Relaxed point defects in LaZnAsO (P4/nmm)

Each is one defect in a periodic cell, named by the atoms that it adds and removes. Nearby atoms may have rearranged, and its site needn't be the most stable one. Unless it was free, the lattice is the bulk crystal's, which may come from another functional.

One interstitial La atom (As16La17O16Zn16, charge +3), loosely relaxed in r2SCAN:
65
Lattice="-8.1796 -8.1796 0 8.1796 -8.1796 0 0 -8.1796 9.1081" pbc="T T T"
O -3.05 -13.266 0.011
O -5.057 -11.255 0.019
O -1.013 -11.231 0.016
O 3.122 -11.238 0.02
O -3.021 -9.221 0.023
O 1.054 -9.205 0.006
O 5.127 -9.231 0.009
O -0.988 -7.155 0.01
O 3.103 -7.157 0
O -3.022 -5.089 0.022
O 1.054 -5.108 0.003
O -1.017 -3.085 0.014
La 1.025 -15.342 0.206
La 5.148 -7.16 1.149
La 1.051 -11.258 1.162
La -3.04 -7.156 1.169
La 1.053 -7.157 1.228
La 1.05 -3.057 1.16
La -3.034 -11.245 1.259
La 5.145 -11.247 1.265
As -5.091 -13.304 2.994
As -0.982 -9.192 3.008
As 3.087 -9.191 2.994
As -0.982 -5.123 3.006
As -0.993 -17.39 3.106
La 1.089 -15.33 3.085
As -1 -13.281 3.112
As 3.124 -13.256 3.138
As -5.06 -9.233 3.131
Zn -3.108 -13.3 4.549
Zn 1.061 -9.164 4.532
Zn 5.075 -9.191 4.54
Zn 3.069 -7.155 4.538
Zn 1.062 -5.142 4.531
Zn 5.23 -13.287 4.568
Zn -5.073 -11.338 4.582
Zn 7.193 -11.321 4.57
Zn -0.989 -11.172 4.573
Zn 3.106 -11.151 4.587
Zn -2.953 -9.205 4.564
Zn -0.948 -7.156 4.562
Zn 1.058 -17.684 4.724
Zn 1.058 -12.983 4.732
Zn -1.265 -15.338 4.76
Zn 3.4 -15.338 4.782
As 1.064 -15.331 6.006
As -3.028 -11.261 6.075
As 5.156 -11.226 6.073
As 1.073 -7.152 6.094
As 1.061 -19.528 6.171
As -3.139 -15.337 6.17
As 5.264 -15.336 6.189
As 1.061 -11.137 6.172
La -1.125 -21.326 7.756
La -4.938 -17.505 7.778
La -4.943 -13.167 7.777
La -1.129 -9.348 7.753
La -0.984 -17.373 7.924
La 3.095 -17.383 7.916
La -0.985 -13.3 7.92
La 3.098 -13.289 7.917
O 1.048 -21.33 8.837
O 7.038 -15.338 8.808
O 1.047 -9.347 8.831
O -4.945 -15.335 8.877

One interstitial La atom (As16La17O16Zn16, charge +1), loosely relaxed in r2SCAN:
65
Lattice="-8.1796 -8.1796 0 8.1796 -8.1796 0 0 -8.1796 9.1081" pbc="T T T"
O -3.084 -13.27 0.012
O -5.094 -11.253 0.031
O -1.043 -11.231 0.028
O 3.086 -11.237 0.028
O -3.057 -9.215 0.032
O 5.095 -9.22 0.012
O -1.034 -7.155 0.013
O -3.058 -5.095 0.03
O 1.02 -5.098 0
O -1.043 -3.08 0.029
La 0.996 -15.334 0.47
La 1.019 -11.252 1.194
La -3.079 -7.155 1.207
La 1.019 -7.156 1.22
La 5.109 -7.156 1.182
La 1.018 -3.059 1.196
La -3.069 -11.248 1.278
La 5.109 -11.242 1.277
As -5.149 -13.333 2.988
As -0.978 -9.165 2.996
As 3.03 -9.158 2.987
As -0.979 -5.147 2.993
As -1.066 -17.428 3.139
As -1.064 -13.243 3.143
As 3.124 -13.212 3.161
As -5.054 -9.279 3.164
La 1.053 -15.337 3.368
Zn -3.16 -13.301 4.542
Zn 5.223 -13.282 4.547
Zn 7.174 -11.344 4.533
Zn -1.005 -11.143 4.535
Zn 3.061 -11.123 4.548
Zn 5.019 -9.192 4.541
Zn -0.949 -7.153 4.535
Zn 3.006 -7.155 4.528
Zn -5.119 -11.37 4.55
Zn -2.958 -9.209 4.55
Zn 1.031 -9.132 4.561
Zn 1.03 -5.178 4.561
Zn 1.027 -17.742 4.764
Zn -1.348 -15.337 4.78
Zn 3.425 -15.331 4.774
Zn 1.027 -12.928 4.765
As 1.014 -15.331 6.115
As -3.056 -11.26 6.072
As 5.121 -11.232 6.071
As 1.036 -7.156 6.137
As 1.028 -19.593 6.188
As -3.234 -15.339 6.177
As 5.293 -15.335 6.181
As 1.031 -11.077 6.187
La -1.128 -21.357 7.784
La -5.003 -17.477 7.804
La -5.003 -13.192 7.802
La -1.129 -9.314 7.783
La -1.019 -17.377 7.911
La 3.066 -17.386 7.903
La -1.018 -13.293 7.911
La 3.066 -13.283 7.904
O 1.014 -21.368 8.907
O -5.015 -15.335 8.943
O 7.048 -15.335 8.892
O 1.014 -9.301 8.908
O 1.02 -17.392 9.107
O 3.081 -15.335 9.104

One interstitial La atom (As16La17O16Zn16, charge +2, atomic moments summing to 0.6 μB), loosely relaxed in r2SCAN:
65
Lattice="-8.1796 -8.1796 0 8.1796 -8.1796 0 0 -8.1796 9.1081" pbc="T T T"
O -3.052 -13.268 0
O -5.061 -11.254 0.014
O -1.013 -11.231 0.012
O 3.119 -11.239 0.014
O -3.025 -9.219 0.017
O 5.127 -9.225 0
O -0.995 -7.156 0.001
O -3.025 -5.094 0.016
O -1.013 -3.082 0.012
La 1.024 -15.337 0.336
La 1.051 -11.256 1.168
La -3.046 -7.156 1.178
La 1.053 -7.157 1.215
La 5.144 -7.156 1.153
La 1.051 -3.057 1.168
La -3.037 -11.248 1.257
La 5.142 -11.245 1.257
As -5.1 -13.319 2.982
As -0.964 -9.177 2.992
As 3.076 -9.173 2.983
As -0.964 -5.136 2.99
As -1.015 -17.408 3.112
As -1.014 -13.263 3.112
As 3.143 -13.23 3.137
As -5.039 -9.261 3.139
La 1.093 -15.335 3.22
Zn -3.114 -13.303 4.534
Zn 5.24 -13.285 4.547
Zn 7.197 -11.333 4.539
Zn -0.983 -11.16 4.539
Zn -2.94 -9.208 4.544
Zn 1.062 -9.15 4.536
Zn 5.066 -9.189 4.532
Zn -0.937 -7.155 4.541
Zn 3.056 -7.156 4.526
Zn 1.064 -5.163 4.534
Zn -5.074 -11.358 4.56
Zn 3.104 -11.134 4.56
Zn 1.061 -17.724 4.727
Zn 1.062 -12.944 4.725
Zn -1.288 -15.335 4.767
Zn 3.427 -15.334 4.774
As 1.054 -15.333 6.045
As -3.022 -11.262 6.064
As 5.157 -11.229 6.064
As 1.069 -7.155 6.109
As 1.063 -19.562 6.17
As -3.167 -15.336 6.168
As 5.291 -15.335 6.177
As 1.062 -11.109 6.17
La -1.111 -21.342 7.76
La -4.958 -17.492 7.78
La -4.959 -13.181 7.78
La -1.112 -9.33 7.758
La -0.987 -17.376 7.908
La 3.097 -17.387 7.901
La -0.987 -13.296 7.907
La 3.097 -13.285 7.901
O 7.059 -15.337 8.838
O 1.046 -21.35 8.862
O -4.966 -15.336 8.901
O 1.046 -9.324 8.86
O 1.053 -17.388 9.099
O 3.107 -15.336 9.094
O 1.053 -13.283 9.099

One interstitial Zn atom (As16La16O16Zn17, charge +2), loosely relaxed in r2SCAN:
65
Lattice="-8.1796 -8.1796 0 8.1796 -8.1796 0 0 -8.1796 9.1081" pbc="T T T"
O -3.191 -5.118 0.034
O 1.125 -13.299 0.095
O 3.061 -11.379 0.051
O -5.121 -7.038 0.094
Zn 3.013 -13.338 1.01
La -3.086 -11.266 1.187
La 0.931 -11.153 1.248
La 5.189 -11.183 1.228
La -2.972 -7.24 1.242
La 1.04 -7.141 1.191
La 5.087 -7.149 1.187
La 1.031 -3.09 1.192
La 0.907 -15.451 1.265
As -1.025 -17.39 3.014
As -5.107 -13.292 2.981
As -1.013 -13.295 2.989
As -5.108 -9.198 2.99
As -1.017 -9.199 3.015
As 3.072 -9.206 2.992
As -1.013 -5.117 2.99
As 3.088 -13.281 3.291
Zn 1.026 -17.382 4.525
Zn -1.027 -15.343 4.55
Zn -3.047 -13.296 4.475
Zn -5.117 -11.229 4.492
Zn -1.018 -11.245 4.543
Zn 7.154 -11.249 4.549
Zn -3.057 -9.187 4.524
Zn 1.029 -9.203 4.529
Zn 5.12 -9.215 4.529
Zn 3.062 -7.172 4.501
Zn 1.021 -5.116 4.477
Zn 3.065 -15.443 4.643
Zn 0.923 -13.294 4.613
Zn 5.249 -13.294 4.62
Zn -1.018 -7.157 4.557
Zn 3.066 -11.127 4.653
As 1.035 -19.436 6.06
As 1.002 -15.354 6.106
As 5.134 -15.352 6.112
As -3.077 -15.335 6.062
As -3.071 -11.247 6.053
As 1.003 -11.231 6.11
As 5.137 -11.233 6.114
As 1.038 -7.151 6.069
La -5.075 -13.271 7.422
La -1.021 -17.382 7.837
La -1.029 -9.209 7.836
La -0.973 -21.476 7.926
La 3.068 -17.419 7.905
La -5.108 -17.337 7.924
La -1.047 -13.298 7.908
La 3.082 -13.289 7.856
O -1.013 -19.422 9.094
O -3.064 -17.371 9.096
O 1.021 -17.386 9.087
O 5.105 -17.399 9.089
O 7.159 -15.351 9.096
O -1.02 -15.341 9.094
O 3.069 -15.347 9.076
O 1.02 -13.294 9.075
O 5.125 -13.295 9.079
O -1.028 -11.252 9.088
O 3.068 -11.236 9.083
O 1.013 -9.203 9.089

O in place of one La atom (As16La15O17Zn16, charge -5), loosely relaxed in r2SCAN:
64
Lattice="-8.1796 -8.1796 0 8.1796 -8.1796 0 0 -8.1796 9.1081" pbc="T T T"
O 1.02 -5.111 0.036
O 1.02 -9.237 0.074
O -1.041 -7.166 0.06
O 3.082 -7.165 0.05
La -3.082 -11.251 1.169
La 1.02 -11.328 1.184
La 5.121 -11.244 1.168
La -3.157 -7.161 1.189
La 1.021 -7.165 1.212
La 5.194 -7.16 1.181
La 1.018 -2.993 1.174
As -1.21 -13.141 2.911
As 3.268 -13.131 2.912
As -1.114 -17.48 2.96
As -5.125 -13.315 3.012
As -5.021 -9.32 2.96
As -1.024 -9.174 3.022
As 3.066 -9.173 3.016
As -1.004 -5.124 3.02
O 1.052 -15.182 3.511
Zn 1.033 -13.272 4.041
Zn 1.03 -17.181 4.294
Zn -0.773 -15.28 4.43
Zn -1.031 -19.409 4.548
Zn -3.03 -17.39 4.533
Zn 2.844 -15.282 4.451
Zn -3.067 -13.261 4.549
Zn -5.089 -11.246 4.542
Zn -1.09 -11.236 4.534
Zn 3.14 -11.231 4.53
Zn 1.03 -9.252 4.529
Zn -3.1 -9.221 4.534
Zn 1.033 -5.116 4.535
Zn -5.076 -15.337 4.555
Zn 5.129 -13.249 4.55
Zn -1.057 -7.154 4.557
As 1.026 -11.376 5.95
As 1.031 -19.42 6.011
As -2.979 -15.332 6.011
As 5.02 -15.331 6.005
As 5.125 -11.233 6.148
As 1.026 -7.195 6.058
As -3.072 -11.245 6.15
As 1.018 -15.443 6.408
La -0.975 -21.519 7.898
La -1.006 -17.376 7.896
La 3.051 -17.381 7.891
La -5.147 -17.346 7.895
La -5.155 -13.341 7.896
La -1.006 -13.325 7.884
La 3.051 -13.319 7.883
La -0.984 -9.172 7.889
O 1.023 -21.311 8.946
O -4.934 -15.344 8.923
O 6.977 -15.347 8.913
O 1.022 -9.402 8.898
O -1.032 -19.411 9.082
O 3.078 -19.41 9.084
O -3.054 -17.396 9.088
O 5.093 -17.395 9.083
O -3.04 -13.286 9.075
O 5.079 -13.289 9.071
O -1.024 -11.284 9.076
O 3.07 -11.282 9.077

O in place of one Zn atom (As16La16O17Zn15, charge +2), loosely relaxed in r2SCAN:
64
Lattice="-8.1796 -8.1796 0 8.1796 -8.1796 0 0 -8.1796 9.1081" pbc="T T T"
O 1.026 -13.286 0.02
O 3.069 -11.267 0.042
O -5.111 -11.22 0.042
O -1.018 -11.243 0.008
O -7.153 -9.203 0.018
O -3.067 -9.203 0.028
O -5.108 -7.155 0.012
O -3.068 -5.105 0.027
O -1.02 -3.065 0.007
La 1.007 -15.335 1.211
La -3.056 -11.268 1.219
La 1.015 -11.225 1.222
La 5.123 -11.222 1.219
La -3.052 -7.153 1.21
La 1.026 -7.155 1.204
La 5.103 -7.152 1.197
La 1.014 -3.085 1.219
As -1.038 -17.402 2.984
As -1.037 -13.266 2.982
As -1.008 -9.222 2.988
As -1.006 -5.091 2.991
As -5.114 -13.249 3.053
As 3.067 -9.239 3.053
As 3.062 -13.398 3.207
As -5.116 -9.09 3.207
Zn -0.98 -15.333 4.437
Zn -1.069 -7.157 4.438
Zn 0.941 -17.485 4.547
Zn -3.051 -17.389 4.549
O 3.055 -15.336 4.508
Zn -3.05 -13.28 4.548
Zn 0.94 -13.183 4.548
Zn 5.19 -13.191 4.538
Zn -2.987 -9.303 4.538
Zn 1.012 -9.208 4.549
Zn -1.03 -19.425 4.576
Zn -5.117 -15.334 4.563
Zn -1.029 -11.245 4.576
Zn 1.013 -5.104 4.553
Zn 3.061 -11.254 4.658
Zn -5.118 -11.235 4.658
As 1.435 -15.335 5.77
As 4.683 -15.337 5.758
As 1.001 -19.443 6.133
As -2.966 -15.335 6.068
As -3.047 -11.264 6.132
As 1.001 -11.225 6.134
As 5.131 -11.229 6.131
As 0.928 -7.158 6.071
La -0.994 -21.447 7.903
La -5.107 -17.374 7.907
La -1.048 -17.396 7.902
La 3.072 -17.399 7.903
La -5.109 -13.294 7.909
La -1.049 -13.271 7.903
La 3.074 -13.27 7.907
La -0.993 -9.22 7.902
O 1.017 -17.37 9.081
O 5.116 -17.372 9.081
O -1.001 -15.334 9.068
O 3.068 -15.335 9.106
O 7.144 -15.334 9.069
O 1.017 -13.3 9.08
O 5.117 -13.296 9.081

O in place of one Zn atom (As16La16O17Zn15, charge +4), loosely relaxed in r2SCAN:
64
Lattice="-8.1796 -8.1796 0 8.1796 -8.1796 0 0 -8.1796 9.1081" pbc="T T T"
O -3.089 -13.295 0.029
O 1.004 -13.286 0.01
O 3.044 -11.27 0.049
O -5.131 -11.228 0.047
O -1.061 -11.247 0.01
O -3.111 -9.215 0.028
O 5.092 -9.204 0.03
O 3.048 -7.159 0.003
O 7.126 -7.162 0.019
O -3.115 -5.104 0.026
O -1.06 -3.074 0.012
O 1.005 -1.033 0.007
La 0.978 -15.341 1.168
La -3.083 -11.264 1.226
La 0.986 -11.22 1.184
La 5.098 -11.236 1.22
La -3.078 -7.156 1.18
La 0.998 -7.161 1.163
La 5.069 -7.16 1.22
La 0.988 -3.099 1.176
As -1.049 -9.256 2.948
As -1.051 -17.387 3.041
As -1.055 -13.289 3.036
As -5.138 -13.227 3.042
As 3.037 -9.269 3.041
As -1.048 -5.062 2.95
As 3.073 -13.512 3.236
As -5.107 -8.976 3.238
Zn -0.856 -7.16 4.223
Zn 0.895 -17.707 4.423
Zn -1.345 -15.338 4.356
Zn 0.886 -12.985 4.427
Zn 0.999 -9.247 4.523
Zn 3.028 -7.159 4.519
Zn 1.001 -5.075 4.524
Zn 5.214 -13.341 4.582
Zn -3.135 -13.233 4.599
Zn 7.052 -11.305 4.621
Zn -1.128 -11.193 4.617
Zn 5.045 -9.268 4.596
Zn -2.968 -9.159 4.58
As 2.224 -15.331 4.71
Zn 3.032 -11.257 4.666
Zn -5.142 -11.242 4.669
As 0.879 -7.161 6.032
As 0.957 -19.392 6.148
As -3.067 -15.342 6.1
As 5.26 -15.342 6.061
As 0.956 -11.291 6.146
As 5.065 -11.288 6.132
As -3.113 -11.211 6.134
O 3.291 -15.335 6.197
La -1.047 -21.476 7.924
La -5.141 -17.388 7.899
La -1.106 -17.42 7.906
La 3.081 -17.397 7.927
La -5.143 -13.289 7.898
La -1.107 -13.259 7.912
La 3.077 -13.279 7.925
La -1.046 -9.209 7.926
O 0.993 -17.367 9.032
O -1.04 -15.341 9.034
O 0.992 -13.315 9.034
O -5.139 -15.339 9.093

O in place of one Zn atom (As16La16O17Zn15, charge -2), loosely relaxed in r2SCAN:
64
Lattice="-8.1796 -8.1796 0 8.1796 -8.1796 0 0 -8.1796 9.1081" pbc="T T T"
O -0.974 -15.326 0.015
O 1.049 -13.29 0
O 1.049 -9.159 0.007
O -0.99 -7.129 0
O -3.072 -5.084 0.003
O -1 -2.997 0.037
O 1.05 -5.051 0.077
La 1.069 -15.331 1.241
La -3.027 -11.185 1.168
La 1.06 -11.211 1.182
La 5.09 -11.192 1.203
La -3.056 -7.15 1.218
La 1.044 -7.127 1.23
La 5.126 -7.127 1.181
La 1.065 -3.019 1.247
As 3.16 -13.2 2.846
As -1.045 -13.213 2.92
As -5.072 -13.341 2.974
As -5.089 -9.237 2.995
As -1.025 -9.16 3.025
As 3.101 -9.17 3.006
As -1.033 -5.097 3.01
As -0.956 -17.266 3.148
Zn 1.192 -13.34 4.221
Zn 1.147 -17.588 4.476
Zn 4.978 -13.424 4.531
Zn -3.047 -13.272 4.53
Zn -5.069 -11.293 4.487
Zn 3.108 -11.267 4.482
Zn -1.038 -11.217 4.527
Zn 1.036 -9.259 4.528
Zn 1.038 -5.254 4.485
Zn -3.045 -17.356 4.577
Zn -5.086 -15.346 4.557
Zn -1.005 -15.139 4.593
Zn 7.153 -11.29 4.581
Zn -3.187 -9.056 4.568
Zn -1.049 -7.149 4.616
As 1.06 -19.681 6.03
As 1.036 -11.374 6.001
As -3.077 -15.296 6.099
As 5.143 -15.306 6.136
As 0.947 -14.834 6.137
As -3.05 -11.229 6.064
As 5.113 -11.244 6.068
As 1.062 -7.263 6.072
O 1.15 -16.727 6.255
La -0.906 -17.326 7.814
La 3.045 -17.328 7.794
La -0.99 -21.472 7.873
La -5.067 -17.363 7.87
La -5.086 -13.276 7.881
La 3.091 -13.253 7.878
La -1.006 -9.164 7.877
La -1.012 -13.228 7.962
O -0.97 -19.384 9.038
O 3.081 -19.371 9.034
O -3.037 -21.44 9.09
O -5.089 -19.388 9.089
O -7.128 -17.362 9.087
O -3.029 -17.343 9.061
O 5.144 -17.341 9.095
O -5.089 -15.335 9.098
O 3.072 -15.307 9.077

O in place of one Zn atom (As16La16O17Zn15, charge -4), loosely relaxed in r2SCAN:
64
Lattice="-8.1796 -8.1796 0 8.1796 -8.1796 0 0 -8.1796 9.1081" pbc="T T T"
O 0.982 -13.286 0.01
O 3.05 -11.212 0.004
O -3.093 -9.221 0.001
O 5.094 -9.204 0.049
O -1.02 -7.145 0.006
O -1.016 -15.329 0.068
O -3.082 -13.276 0.051
O 3.038 -7.153 0.061
La -3.099 -11.232 1.243
La 0.985 -11.219 1.23
La 5.092 -11.247 1.247
La -3.108 -7.137 1.229
La 0.987 -7.138 1.246
La 5.099 -7.148 1.246
La 1.011 -3.07 1.227
La 1.018 -15.334 1.271
As 2.873 -13.098 2.938
As -5.077 -13.332 3.033
As -5.245 -9.374 2.965
As -0.925 -9.331 3.038
As 3.079 -9.152 3.046
As -0.872 -4.983 2.976
As -1.054 -17.356 3.074
As -1.065 -13.317 3.064
O -2.972 -7.182 3.429
Zn -3.279 -8.921 4.438
Zn -1.177 -7.06 4.446
Zn 4.376 -14 4.538
Zn -7.14 -13.255 4.533
Zn -3.072 -17.368 4.593
Zn 1.092 -17.286 4.572
Zn -5.139 -15.326 4.587
Zn -1.047 -15.337 4.635
Zn 1.046 -13.366 4.575
Zn -3.075 -13.282 4.581
Zn -5.139 -11.263 4.562
Zn -1.038 -11.257 4.602
Zn 7.086 -11.294 4.58
Zn 3.076 -11.235 4.577
Zn 1.026 -9.212 4.567
As 1.005 -19.416 6.132
As -3.121 -15.311 6.145
As 0.977 -15.324 6.13
As -3.089 -11.237 6.089
As 1.019 -11.246 6.143
As 5.089 -11.216 6.102
As 0.989 -7.141 6.075
As 5.126 -15.353 6.395
La -1.055 -21.475 7.889
La -5.128 -17.382 7.9
La -1.051 -17.358 7.883
La 3.059 -17.35 7.879
La -5.144 -13.264 7.901
La -1.037 -13.29 7.891
La 3.073 -13.309 7.884
La -1.046 -9.179 7.894
O -1.049 -19.419 9.103
O 1.002 -17.363 9.101
O -5.183 -15.321 9.096
O 1.017 -13.294 9.093
O -3.097 -13.239 9.095
O 3.06 -11.261 9.095
O -1.048 -11.228 9.102
O 0.989 -9.183 9.105

O in place of one Zn atom (As16La16O17Zn15, charge +3, atomic moments summing to 0.5 μB), loosely relaxed in r2SCAN:
64
Lattice="-8.1796 -8.1796 0 8.1796 -8.1796 0 0 -8.1796 9.1081" pbc="T T T"
O -1.044 -15.341 0.036
O 1.002 -13.296 0.016
O -1.059 -11.253 0.016
O 3.045 -11.261 0.036
O -5.134 -11.24 0.032
O -3.111 -9.21 0.034
O 5.085 -9.204 0.027
O -5.14 -7.16 0.002
O -3.111 -5.111 0.032
O 5.082 -5.118 0.022
O -1.058 -3.069 0.018
O 1.002 -1.026 0.013
La 0.988 -15.343 1.2
La -3.094 -11.259 1.229
La 0.991 -11.225 1.187
La 5.088 -11.244 1.227
La -3.096 -7.159 1.208
La 0.997 -7.161 1.169
La 5.072 -7.16 1.219
La 0.993 -3.094 1.184
As -1.044 -17.391 3.048
As -5.136 -13.268 3.03
As -1.042 -13.286 3.049
As -1.04 -9.248 2.956
As 3.046 -9.234 3.028
As -1.041 -5.07 2.955
As 3.056 -13.365 3.205
As -5.118 -9.144 3.198
Zn -0.89 -7.159 4.267
Zn -1.267 -15.337 4.393
Zn 0.904 -17.679 4.484
Zn 0.896 -13.001 4.499
Zn 1.006 -9.224 4.525
Zn 3.045 -7.16 4.502
Zn 1.005 -5.088 4.525
As 2.143 -15.332 4.64
Zn 5.176 -13.319 4.568
Zn -3.118 -13.248 4.587
Zn -5.13 -11.284 4.635
Zn 7.072 -11.31 4.618
Zn -1.107 -11.186 4.62
Zn 3.047 -11.216 4.636
Zn 5.062 -9.253 4.587
Zn -3.005 -9.181 4.567
As 5.219 -15.34 6.029
As 0.904 -7.156 6.039
As -3.054 -15.341 6.104
O 3.204 -15.339 6.141
As 5.079 -11.267 6.135
As -3.1 -11.232 6.136
As 0.971 -19.43 6.152
As 0.972 -11.238 6.153
La -1.05 -21.479 7.928
La -5.14 -17.39 7.912
La -1.102 -17.421 7.921
La 3.078 -17.389 7.892
La -5.14 -13.289 7.912
La -1.101 -13.257 7.921
La 3.074 -13.29 7.887
La -1.049 -9.203 7.928
O 0.998 -17.364 9.031
O 0.998 -13.316 9.033
O -1.051 -15.34 9.056
O 3.047 -15.339 9.097

As in place of one O atom (As17La16O15Zn16, charge -1), relaxed in r2SCAN:
64
Lattice="-8.1796 -8.1796 0 8.1796 -8.1796 0 0 -8.1796 9.1081" pbc="T T T"
O 3.073 -11.192 0.012
O 5.103 -9.192 0
As -5.125 -7.157 0.012
O -1.017 -3.069 0.002
O 3.075 -3.121 0.01
La 1.01 -11.257 1.213
La 5.131 -11.261 1.215
La -3.047 -11.232 1.212
La 1.049 -7.156 1.211
La 5.088 -7.156 1.22
La 1.011 -3.054 1.212
La -2.817 -7.157 1.342
La 0.765 -15.332 1.382
As -1.036 -17.4 3.031
As -5.104 -13.294 3.032
As -1.038 -13.265 3.03
As 3.074 -13.284 2.992
As -5.106 -9.207 2.993
As -0.992 -9.212 3.027
As 3.076 -9.197 3.035
As -0.993 -5.096 3.025
Zn 1.045 -17.37 4.529
Zn 3.072 -15.334 4.53
Zn 1.045 -13.3 4.526
Zn 5.109 -13.303 4.524
Zn 3.07 -11.286 4.54
Zn -5.108 -11.202 4.539
Zn -3.069 -9.186 4.525
Zn -1.027 -19.429 4.564
Zn -3.069 -17.365 4.558
Zn -5.117 -15.333 4.598
Zn -1.065 -15.332 4.58
Zn -7.138 -13.305 4.552
Zn -3.07 -13.305 4.555
Zn -1.027 -11.238 4.563
Zn 1.042 -9.185 4.554
Zn -0.992 -7.152 4.59
As 1.011 -19.406 6.073
As -3.06 -15.334 6.113
As 1.032 -15.334 6.065
As 5.111 -15.335 6.073
As 1.009 -11.267 6.072
As 5.133 -11.27 6.078
As -3.047 -11.22 6.078
As 1.013 -7.155 6.107
La -5.107 -17.621 7.742
La -5.103 -13.051 7.743
La -1.002 -21.455 7.89
La -1.021 -17.399 7.881
La 3.078 -17.359 7.885
La -1.022 -13.271 7.883
La 3.079 -13.313 7.884
La -1.004 -9.217 7.892
O 0.929 -21.379 9.105
O -1.015 -19.423 9.106
O -2.968 -17.47 9.099
O 1.04 -17.37 9.099
O -0.952 -15.335 9.08
O 3.074 -15.336 9.105
O 7.103 -15.336 9.104
O 1.04 -13.301 9.1
O 5.105 -13.301 9.105
O -2.971 -13.199 9.095
O 0.933 -9.298 9.097

As in place of one La atom (As17La15O16Zn16, charge -2), loosely relaxed in r2SCAN:
64
Lattice="-8.1796 -8.1796 0 8.1796 -8.1796 0 0 -8.1796 9.1081" pbc="T T T"
O -1.053 -11.226 0.02
O 3.118 -11.214 0.02
O -3.055 -9.229 0.037
O -1.029 -7.169 0.014
O 3.052 -7.181 0.024
O -3.04 -5.09 0.024
O 1.007 -5.128 0.02
O 5.11 -5.138 0.03
O -1.048 -3.096 0.007
O -5.107 -11.289 0.062
La 1.031 -11.323 1.18
La 5.121 -11.257 1.246
La -3.078 -11.249 1.235
La -3.151 -7.154 1.211
La 0.997 -7.176 1.223
La 1 -3.03 1.228
La 5.099 -7.182 1.268
As -0.026 -15.162 1.61
As -1.049 -17.465 3.024
As -5.14 -13.32 3.016
As -0.996 -13.29 2.964
As 3.096 -13.269 3.035
As -5.08 -9.221 2.991
As -1.001 -9.206 3.009
As 3.078 -9.22 3.039
As -1.044 -5.164 3.052
Zn 1.038 -17.393 4.469
Zn 3.051 -15.353 4.497
Zn -3.072 -13.397 4.492
Zn 1.054 -13.293 4.52
Zn -5.076 -11.241 4.532
Zn -3.066 -9.237 4.525
Zn -1.035 -15.403 4.608
Zn 5.097 -13.292 4.598
Zn 3.107 -11.274 4.59
Zn 7.1 -11.303 4.567
Zn -0.945 -11.161 4.556
Zn 5.118 -9.29 4.582
Zn 1.043 -9.201 4.555
Zn -1.04 -7.188 4.556
Zn 3.054 -7.182 4.58
Zn 1.007 -5.111 4.562
As 1.045 -19.38 6.043
As -2.992 -11.353 6.024
As -3.058 -15.388 6.084
As 5.099 -15.383 6.097
As 1.025 -15.335 6.056
As 1.041 -11.274 6.093
As 1.013 -7.165 6.092
As 5.089 -11.263 6.199
La -0.998 -21.396 7.835
La -1.04 -17.387 7.914
La 3.079 -17.395 7.913
La -5.131 -13.328 7.904
La -1.031 -13.304 7.912
La 3.076 -13.294 7.943
La -0.963 -9.225 7.915
La -5.169 -17.346 7.977
O 1.007 -21.218 8.82
O -4.924 -15.323 8.941
O 0.978 -9.377 9.002
O -0.983 -23.434 9.099
O 1.024 -17.395 9.106
O 5.133 -17.364 9.107

As in place of one La atom (As17La15O16Zn16, charge -1, atomic moments summing to 0.5 μB), loosely relaxed in r2SCAN:
64
Lattice="-8.1796 -8.1796 0 8.1796 -8.1796 0 0 -8.1796 9.1081" pbc="T T T"
O -1.057 -11.237 0.007
O 3.094 -11.218 0.014
O -3.062 -9.236 0.034
O 5.118 -9.18 0
O -1.041 -7.168 0.01
O 3.041 -7.172 0.006
O -3.056 -5.091 0.029
O 1.009 -5.125 0.004
O 5.112 -5.147 0.01
O -1.055 -3.089 0.005
O 3.077 -3.109 0.034
O -0.98 -15.307 0.1
La -3.083 -11.251 1.228
La 1.024 -11.291 1.191
La 5.105 -11.26 1.23
La -3.154 -7.16 1.213
La 0.979 -7.168 1.214
La 5.022 -7.17 1.246
La 1.01 -3.039 1.212
As 0.103 -15.255 1.586
As -0.998 -17.384 2.979
As -5.113 -13.319 3.018
As -0.967 -13.344 2.951
As 3.095 -13.274 3.019
As -5.085 -9.225 2.998
As -1.005 -9.214 3.016
As 3.079 -9.207 3.026
As -1.019 -5.137 3.036
Zn 1.053 -17.389 4.491
Zn 3.054 -15.348 4.502
Zn -3.063 -13.374 4.511
Zn 1.061 -13.305 4.516
Zn -5.079 -11.242 4.537
Zn -3.073 -9.225 4.529
Zn 5.129 -9.224 4.541
Zn -1.025 -15.374 4.636
Zn 5.104 -13.296 4.565
Zn 3.104 -11.269 4.568
Zn 7.144 -11.308 4.583
Zn -0.977 -11.16 4.594
Zn 1.046 -9.198 4.552
Zn -1.038 -7.174 4.575
Zn 3.054 -7.175 4.582
Zn 1.03 -5.123 4.556
As -3.014 -11.334 6.047
As 1.038 -19.4 6.055
As -3.06 -15.368 6.09
As 5.102 -15.364 6.1
As 1.035 -15.343 6.074
As 1.037 -11.282 6.076
As 5.122 -11.234 6.127
As 1.011 -7.165 6.097
La -0.994 -21.418 7.867
La -1.051 -17.387 7.912
La 3.065 -17.401 7.9
La -5.155 -13.343 7.94
La -1.046 -13.303 7.917
La 3.064 -13.288 7.914
La -0.979 -9.243 7.906
La -5.167 -17.342 7.963
O 0.979 -21.284 8.933
O -4.943 -15.337 8.963
O 0.973 -9.371 8.996
O 1.014 -17.387 9.099
